Relaxed surfaces of BeFe4GeB2 (I4/mcm)

Miller indices refer to the conventional cell with roughly a = 5.4 Å, c = 10.4 Å. A slab's termination, or an adsorbate's site, needn't be the most stable one. Unless it was free, the lattice is the bulk crystal's, which may come from another functional.

A (001) slab (8 B, 4 Be, 16 Fe and 4 Ge atoms, net moment 3.4 μB), relaxed in r2SCAN:
32
Lattice="5.4717 0 0 0 5.4717 0 0 0 24.3901" pbc="T T F"
Ge 0 0 7.009
Fe 1.771 0.964 8.287
Fe 4.508 1.771 8.287
Fe 0.964 3.701 8.287
Fe 3.701 4.508 8.287
B 3.401 0.641 9.594
B 0.641 2.071 9.594
Be 2.736 2.736 9.593
B 4.83 3.401 9.594
B 2.071 4.83 9.594
Be 0 0 9.682
Fe 1.815 0.928 10.979
Fe 4.544 1.815 10.979
Fe 0.928 3.657 10.979
Fe 3.657 4.544 10.979
Ge 0 0 12.196
Ge 2.736 2.736 12.194
Fe 3.663 0.921 13.411
Fe 0.921 1.808 13.411
Fe 4.551 3.663 13.411
Fe 1.808 4.551 13.411
Be 2.736 2.736 14.708
Be 0 0 14.797
B 2.095 0.665 14.796
B 4.807 2.095 14.796
B 0.665 3.377 14.796
B 3.377 4.807 14.796
Fe 3.7 0.965 16.104
Fe 0.965 1.772 16.104
Fe 4.507 3.7 16.104
Fe 1.772 4.507 16.104
Ge 2.736 2.736 17.381

A (001) slab with CO2H added as an adsorbate (16 B, 8 Be, 1 C, 32 Fe, 8 Ge, 1 H and 2 O atoms, net moment 4.4 μB), relaxed in r2SCAN with the first 34 atoms held:
68
Lattice="5.4717 5.4717 0 -5.4717 5.4717 0 0 0 24.3901" pbc="T T F"
Ge 0 0 5.759
Ge 0 5.472 5.759
Fe -0.964 1.771 7.037
Fe 0.964 3.701 7.037
Fe -1.771 4.508 7.037
Fe 3.701 4.508 7.037
Fe -3.701 6.436 7.037
Fe 1.771 6.436 7.037
Fe -0.964 7.243 7.037
Fe 0.964 9.172 7.037
B 0.641 2.071 8.344
Be -2.736 2.736 8.343
Be 2.736 2.736 8.343
B -0.641 3.401 8.344
B -3.401 4.83 8.344
B 2.071 4.83 8.344
B -2.071 6.113 8.344
B 3.401 6.113 8.344
B 0.641 7.543 8.344
B -0.641 8.872 8.344
Be 0 0 8.432
Be 0 5.472 8.432
Fe -0.928 1.815 9.729
Fe 0.928 3.657 9.729
Fe -1.815 4.544 9.729
Fe 3.657 4.544 9.729
Fe -3.657 6.399 9.729
Fe 1.815 6.399 9.729
Fe -0.928 7.287 9.729
Fe 0.928 9.128 9.729
Ge 0 0 10.946
Ge -2.736 2.736 10.944
Ge 2.736 2.736 10.944
Ge 0 5.472 10.946
Fe 0.934 1.817 12.168
Fe -0.936 3.669 12.182
Fe -3.667 4.538 12.158
Fe 1.82 4.551 12.153
Fe -1.81 6.402 12.184
Fe 3.671 6.414 12.157
Fe 0.931 7.283 12.162
Fe -0.929 9.127 12.164
Be 0.015 5.473 13.441
Be -0.015 0.017 13.506
B -0.633 2.1 13.542
Be 2.726 2.76 13.505
B -2.138 4.796 13.546
B 3.376 4.825 13.535
B 2.121 6.142 13.533
Be 2.723 8.198 13.526
B 0.644 8.823 13.536
B 0.664 3.385 13.564
B -3.371 6.122 13.553
B -0.652 7.569 13.569
Fe 0.99 1.734 14.844
Fe -3.809 4.482 14.826
Fe 3.757 6.466 14.836
Fe -0.972 9.22 14.844
Fe -0.951 3.74 14.887
Fe 1.733 4.567 14.85
Fe -1.741 6.425 14.891
Fe 0.941 7.129 14.866
Ge 2.717 2.776 16.106
Ge 2.684 8.219 16.084
O -0.788 5.229 16.218
C 0.453 5.685 16.158
H 1.894 5.985 17.341
O 0.992 5.635 17.401

A (001) slab with CO2H added as an adsorbate (16 B, 8 Be, 1 C, 32 Fe, 8 Ge, 1 H and 2 O atoms, net moment 4.2 μB), relaxed in r2SCAN with the first 34 atoms held:
68
Lattice="5.4717 5.4717 0 -5.4717 5.4717 0 0 0 24.3901" pbc="T T F"
Ge 0 0 5.759
Ge 0 5.472 5.759
Fe -0.964 1.771 7.037
Fe 0.964 3.701 7.037
Fe -1.771 4.508 7.037
Fe 3.701 4.508 7.037
Fe -3.701 6.436 7.037
Fe 1.771 6.436 7.037
Fe -0.964 7.243 7.037
Fe 0.964 9.172 7.037
B 0.641 2.071 8.344
Be -2.736 2.736 8.343
Be 2.736 2.736 8.343
B -0.641 3.401 8.344
B -3.401 4.83 8.344
B 2.071 4.83 8.344
B -2.071 6.113 8.344
B 3.401 6.113 8.344
B 0.641 7.543 8.344
B -0.641 8.872 8.344
Be 0 0 8.432
Be 0 5.472 8.432
Fe -0.928 1.815 9.729
Fe 0.928 3.657 9.729
Fe -1.815 4.544 9.729
Fe 3.657 4.544 9.729
Fe -3.657 6.399 9.729
Fe 1.815 6.399 9.729
Fe -0.928 7.287 9.729
Fe 0.928 9.128 9.729
Ge 0 0 10.946
Ge -2.736 2.736 10.944
Ge 2.736 2.736 10.944
Ge 0 5.472 10.946
Fe 1.822 4.555 12.132
Fe 0.932 1.812 12.154
Fe -0.926 3.654 12.163
Fe -3.66 4.535 12.174
Fe -1.801 6.409 12.188
Fe 3.657 6.402 12.154
Fe 0.937 7.28 12.191
Fe -0.926 9.131 12.157
Be 0.003 0.02 13.503
Be 2.725 2.747 13.495
Be -2.711 2.75 13.524
B 0.659 3.368 13.541
B 3.369 4.824 13.524
Be 0.013 5.467 13.458
B -3.373 6.116 13.528
B -0.641 2.095 13.555
B -2.095 4.808 13.558
B 2.105 6.128 13.564
B -0.671 7.594 13.553
B 0.65 8.835 13.558
Fe 1.011 1.71 14.834
Fe -0.911 3.799 14.845
Fe -3.772 4.499 14.843
Fe 1.737 4.502 14.809
Fe 3.742 6.445 14.837
Fe -0.988 9.245 14.828
Fe -1.733 6.428 14.906
Fe 0.947 7.184 14.903
Ge -2.684 2.774 16.084
Ge 2.711 2.779 16.115
C -0.284 4.849 16.312
O -0.294 6.153 16.304
H -0.011 3.43 17.497
O -0.002 4.398 17.542

A (001) slab with CO2H added as an adsorbate (16 B, 8 Be, 1 C, 32 Fe, 8 Ge, 1 H and 2 O atoms, net moment 4.8 μB), relaxed in r2SCAN with the first 34 atoms held:
68
Lattice="5.4717 5.4717 0 -5.4717 5.4717 0 0 0 24.3901" pbc="T T F"
Ge 0 0 5.759
Ge 0 5.472 5.759
Fe -0.964 1.771 7.037
Fe 0.964 3.701 7.037
Fe -1.771 4.508 7.037
Fe 3.701 4.508 7.037
Fe -3.701 6.436 7.037
Fe 1.771 6.436 7.037
Fe -0.964 7.243 7.037
Fe 0.964 9.172 7.037
B 0.641 2.071 8.344
Be -2.736 2.736 8.343
Be 2.736 2.736 8.343
B -0.641 3.401 8.344
B -3.401 4.83 8.344
B 2.071 4.83 8.344
B -2.071 6.113 8.344
B 3.401 6.113 8.344
B 0.641 7.543 8.344
B -0.641 8.872 8.344
Be 0 0 8.432
Be 0 5.472 8.432
Fe -0.928 1.815 9.729
Fe 0.928 3.657 9.729
Fe -1.815 4.544 9.729
Fe 3.657 4.544 9.729
Fe -3.657 6.399 9.729
Fe 1.815 6.399 9.729
Fe -0.928 7.287 9.729
Fe 0.928 9.128 9.729
Ge 0 0 10.946
Ge -2.736 2.736 10.944
Ge 2.736 2.736 10.944
Ge 0 5.472 10.946
Fe 1.799 4.531 12.144
Fe 0.932 1.799 12.172
Fe -0.932 3.649 12.164
Fe -3.659 4.546 12.187
Fe -1.798 6.415 12.153
Fe 3.654 6.396 12.171
Fe 0.929 7.295 12.162
Fe -0.935 9.147 12.184
Be 0 0.009 13.473
Be 2.735 2.737 13.514
B 0.628 3.357 13.524
B -2.072 4.844 13.542
B 3.328 4.793 13.53
Be 0.003 5.47 13.493
B 2.069 6.095 13.536
B -3.322 6.151 13.539
B -0.626 7.589 13.532
Be 2.733 8.209 13.518
B -0.668 2.085 13.576
B 0.67 8.852 13.58
Fe -0.998 3.747 14.84
Fe 1.663 4.444 14.808
Fe -1.648 6.491 14.821
Fe 1.002 7.186 14.838
Fe 0.963 1.715 14.868
Fe -3.697 4.559 14.899
Fe 3.691 6.383 14.86
Fe -0.947 9.245 14.887
Ge -2.715 2.718 16.125
Ge -2.732 8.209 16.104
O 4.367 5.189 16.374
O -4.393 5.809 16.382
C 0.13 10.454 16.685
H 0.337 9.723 17.469

A (001) slab with CO2H added as an adsorbate (16 B, 8 Be, 1 C, 32 Fe, 8 Ge, 1 H and 2 O atoms, net moment 5.9 μB), relaxed in r2SCAN with the first 34 atoms held:
68
Lattice="5.4717 5.4717 0 -5.4717 5.4717 0 0 0 24.3901" pbc="T T F"
Ge 0 0 5.759
Ge 0 5.472 5.759
Fe -0.964 1.771 7.037
Fe 0.964 3.701 7.037
Fe -1.771 4.508 7.037
Fe 3.701 4.508 7.037
Fe -3.701 6.436 7.037
Fe 1.771 6.436 7.037
Fe -0.964 7.243 7.037
Fe 0.964 9.172 7.037
B 0.641 2.071 8.344
Be -2.736 2.736 8.343
Be 2.736 2.736 8.343
B -0.641 3.401 8.344
B -3.401 4.83 8.344
B 2.071 4.83 8.344
B -2.071 6.113 8.344
B 3.401 6.113 8.344
B 0.641 7.543 8.344
B -0.641 8.872 8.344
Be 0 0 8.432
Be 0 5.472 8.432
Fe -0.928 1.815 9.729
Fe 0.928 3.657 9.729
Fe -1.815 4.544 9.729
Fe 3.657 4.544 9.729
Fe -3.657 6.399 9.729
Fe 1.815 6.399 9.729
Fe -0.928 7.287 9.729
Fe 0.928 9.128 9.729
Ge 0 0 10.946
Ge -2.736 2.736 10.944
Ge 2.736 2.736 10.944
Ge 0 5.472 10.946
Fe -0.915 3.654 12.134
Fe 3.658 6.391 12.142
Fe 0.946 1.804 12.154
Fe -3.659 4.546 12.156
Fe 1.809 4.553 12.17
Fe -1.801 6.403 12.197
Fe 0.926 7.273 12.189
Fe -0.941 9.137 12.178
B -0.624 2.076 13.493
Be -2.737 2.738 13.479
Be 2.729 2.743 13.497
B 0.668 3.366 13.542
Be -5.455 5.479 13.515
Be -0.016 5.471 13.495
B 2.126 6.159 13.546
B 0.636 8.852 13.527
B -2.112 4.789 13.554
B 3.357 4.828 13.566
B -3.368 6.11 13.574
B -0.659 7.576 13.581
Fe 0.981 1.752 14.844
Fe -0.958 3.67 14.793
Fe -3.77 4.447 14.83
Fe 3.786 6.485 14.812
Fe 1.7 4.541 14.864
Fe -1.747 6.427 14.906
Fe 0.973 7.241 14.91
Fe -0.975 9.223 14.862
Ge -2.674 2.782 16.12
Ge 2.708 2.782 16.128
O 1.01 5.837 16.463
O -1.205 5.633 16.727
C -0.031 5.483 17.111
H 0.141 5.007 18.084
